Relaxed point defects in ClK3Br2 (P-3m1)

Each is one defect in a periodic cell, named by the atoms that it adds and removes. Nearby atoms may have rearranged, and its site needn't be the most stable one. Unless it was free, the lattice is the bulk crystal's, which may come from another functional.

One interstitial H atom (Br18Cl9HK27, charge +1), loosely relaxed in r2SCAN:
55
Lattice="-13.7859 0 0 -6.893 -11.9389 0 -6.893 3.9796 11.2658" pbc="T T T"
Cl -18.328 -7.983 0.017
Cl -13.787 -7.973 0.014
Cl -9.246 -7.984 0.017
Cl -16.051 -3.929 0.014
Cl -11.524 -3.929 0.013
Cl -6.894 -4.012 0.077
Cl -9.111 -0.051 0.095
Cl -4.68 -0.052 0.096
K -16.036 -9.287 1.834
K -11.537 -9.288 1.834
K -6.894 -9.16 1.783
K -13.787 -5.321 1.775
K -9.238 -5.314 1.793
K -4.55 -5.313 1.793
K -11.394 -1.367 1.821
K -2.396 -1.367 1.821
K -6.896 -1.38 1.85
Br -18.425 -10.624 3.652
Br -9.148 -10.623 3.653
Br -6.894 -6.59 3.699
Br -18.364 -2.662 3.749
Br -9.212 -2.663 3.747
Br -13.788 -2.641 3.692
Br -16.042 -6.634 3.776
Br -11.532 -6.635 3.776
Br -6.893 1.276 3.773
K -22.947 -7.965 5.623
K -18.413 -7.966 5.623
K -16.098 -3.98 5.65
K -11.478 -3.98 5.649
K -6.897 -3.925 5.593
K -13.787 -8.057 5.68
K -18.326 0.014 5.675
K -13.786 0.006 5.657
K -9.248 0.013 5.674
Br -22.889 -5.239 7.497
Br -18.475 -5.238 7.494
Br -20.679 -1.308 7.547
Br -16.039 -1.385 7.607
Br -11.535 -1.385 7.607
Br -18.336 2.698 7.644
Br -13.787 2.655 7.595
Br -9.238 2.696 7.643
Br -13.783 -5.602 8.002
K -20.681 1.277 9.436
H -13.8 -6.747 9.524
K -24.816 -6.583 9.522
K -20.682 -6.635 9.524
K -16.54 -6.585 9.522
K -22.943 -2.62 9.521
K -18.416 -2.62 9.52
K -16.044 1.284 9.545
K -11.53 1.283 9.544
K -13.787 -2.637 9.627
Cl -13.781 -7.548 10.705
